Relaxed surfaces of ZrSnF6 (P2/c)

Miller indices refer to the conventional cell with roughly a = 6.6 Å, b = 5.2 Å, c = 7.4 Å, beta = 120.4°. A slab's termination, or an adsorbate's site, needn't be the most stable one. Unless it was free, the lattice is the bulk crystal's, which may come from another functional.

A (001) slab (24 F, 4 Sn and 4 Zr atoms), relaxed in r2SCAN+rVV10:
32
Lattice="5.1144 0 0 0 6.6158 0 0 0 28.03" pbc="T T F"
F 4.978 1.174 7.47
F 2.839 0.087 8.683
F 0.258 5.484 8.823
Sn 1.976 4.313 9.132
Zr 4.617 0.795 9.295
F 0.564 2.649 9.449
F 3.343 2.052 10.339
F 0.842 0.466 10.901
F 3.821 5.982 10.889
F 1.397 4.611 11.202
F 4.155 3.859 12.148
Sn 2.656 2.349 12.45
Zr 0.041 5.684 12.435
F 4.304 0.953 12.848
F 1.627 6.549 13.343
F 0.978 4.128 13.791
F 4.136 5.431 14.239
F 3.487 3.01 14.687
F 0.81 1.99 15.182
Sn 2.458 0.595 15.58
Zr 5.073 3.875 15.595
F 0.959 5.7 15.882
F 3.718 4.948 16.828
F 4.272 2.478 17.129
F 1.294 3.578 17.141
F 1.771 0.891 17.691
F 4.55 0.295 18.581
Zr 0.498 2.148 18.735
Sn 3.138 5.247 18.898
F 4.857 4.076 19.207
F 2.275 2.857 19.347
F 0.136 1.769 20.56

A (001) slab (36 F, 6 Sn and 6 Zr atoms), relaxed in r2SCAN+rVV10 with the first 20 atoms held:
48
Lattice="5.1144 0 0 0 6.6158 0 0 0 34.3744" pbc="T T F"
F 1.576 0.03 13.479
F 1.001 4.166 13.844
F 4.113 5.394 14.186
F 3.539 2.914 14.551
F 0.871 2.047 15.219
Sn 2.431 0.554 15.601
Zr 5.014 3.862 15.601
F 0.871 5.676 15.983
F 3.539 4.81 16.651
F 4.113 2.329 17.017
F 1.001 3.558 17.358
F 1.576 1.078 17.723
F 4.243 0.211 18.392
Zr 0.1 2.026 18.773
Sn 2.684 5.334 18.773
F 4.243 3.84 19.155
F 1.576 2.974 19.823
F 1.001 0.493 20.189
F 4.113 1.722 20.53
F 3.539 5.858 20.896
F 0.005 1.233 7.482
F 2.982 0.104 8.656
F 0.413 5.529 8.832
Sn 2.121 4.352 9.169
Zr 4.744 0.829 9.299
F 0.696 2.679 9.486
F 3.446 2.058 10.317
F 3.922 5.964 10.851
F 0.922 0.495 10.953
F 1.51 4.67 11.25
F 4.254 3.848 12.107
Sn 2.692 2.382 12.429
Zr 0.088 5.687 12.443
F 4.275 0.919 12.829
F 0.839 4.969 21.546
Zr 5.026 0.2 21.931
Sn 2.422 3.505 21.946
F 0.86 2.04 22.267
F 3.604 1.218 23.124
F 4.192 5.393 23.421
F 1.193 6.539 23.523
F 1.668 3.83 24.057
F 4.419 3.208 24.888
Zr 0.37 5.059 25.076
Sn 2.993 1.535 25.206
F 4.701 0.358 25.542
F 2.133 5.784 25.719
F 5.109 4.655 26.892
